Relaxed crystal structures

Sm2SbN (P4/nmm), relaxed in r2SCAN:
{"group": "P4/nmm", "origin": 2, "cell": {"a": 4.616, "c": 9.17}, "sites": [["Sm", "2a", 0.75, 0.25, 0], ["Sm", "2c", 0.25, 0.25, 0.3279], ["Sb", "2c", 0.25, 0.25, 0.6938], ["N", "2c", 0.25, 0.25, 0.0833]]}

LaSb (Fm-3m), relaxed in PBE:
{"group": "Fm-3m", "cell": {"a": 6.549}, "sites": [["La", "4a", 0, 0, 0], ["Sb", "4b", 0.5, 0.5, 0.5]]}

SrSb2 (P21/m), relaxed in r2SCAN:
{"group": "P2_1/m", "cell": {"a": 4.949, "b": 4.297, "c": 9.358, "beta": 100.12}, "sites": [["Sr", "2e", 0.8907, 0.25, 0.2827], ["Sb", "2e", 0.3124, 0.25, 0.0191], ["Sb", "2e", 0.5686, 0.25, 0.6066]]}

SrBiSb (P21/m), relaxed in r2SCAN:
{"group": "P2_1/m", "cell": {"a": 4.949, "b": 4.442, "c": 9.403, "beta": 103.5}, "sites": [["Sr", "2e", 0.9087, 0.25, 0.2952], ["Bi", "2e", 0.2968, 0.25, 0.0202], ["Sb", "2e", 0.5485, 0.25, 0.6084]]}

SrCaSb4 (Pm), relaxed in r2SCAN:
{"group": "Pm", "cell": {"a": 4.821, "b": 4.257, "c": 9.222, "beta": 100}, "sites": [["Sr", "1a", 0.9, 0, 0.288], ["Ca", "1b", 0.1341, 0.5, 0.7218], ["Sb", "1a", 0.316, 0, 0.015], ["Sb", "1b", 0.7078, 0.5, 0.978], ["Sb", "1a", 0.5959, 0, 0.6283], ["Sb", "1b", 0.4452, 0.5, 0.4108]]}

SrSn2Sb2 (R-3m), relaxed in r2SCAN:
{"group": "R-3m", "cell": {"a": 4.505, "c": 28.025}, "sites": [["Sr", "3a", 0, 0, 0], ["Sn", "6c", 0, 0, 0.2055], ["Sb", "6c", 0, 0, 0.4094]]}

BaSn2Sb2 (R-3m), relaxed in r2SCAN:
{"group": "R-3m", "cell": {"a": 4.572, "c": 28.826}, "sites": [["Ba", "3a", 0, 0, 0], ["Sn", "6c", 0, 0, 0.2048], ["Sb", "6c", 0, 0, 0.4128]]}

CaSb2 (P21/m), relaxed in r2SCAN:
{"group": "P2_1/m", "cell": {"a": 4.733, "b": 4.204, "c": 9.003, "beta": 99.93}, "sites": [["Ca", "2e", 0.8767, 0.25, 0.284], ["Sb", "2e", 0.2976, 0.25, 0.0189], ["Sb", "2e", 0.5811, 0.25, 0.6131]]}
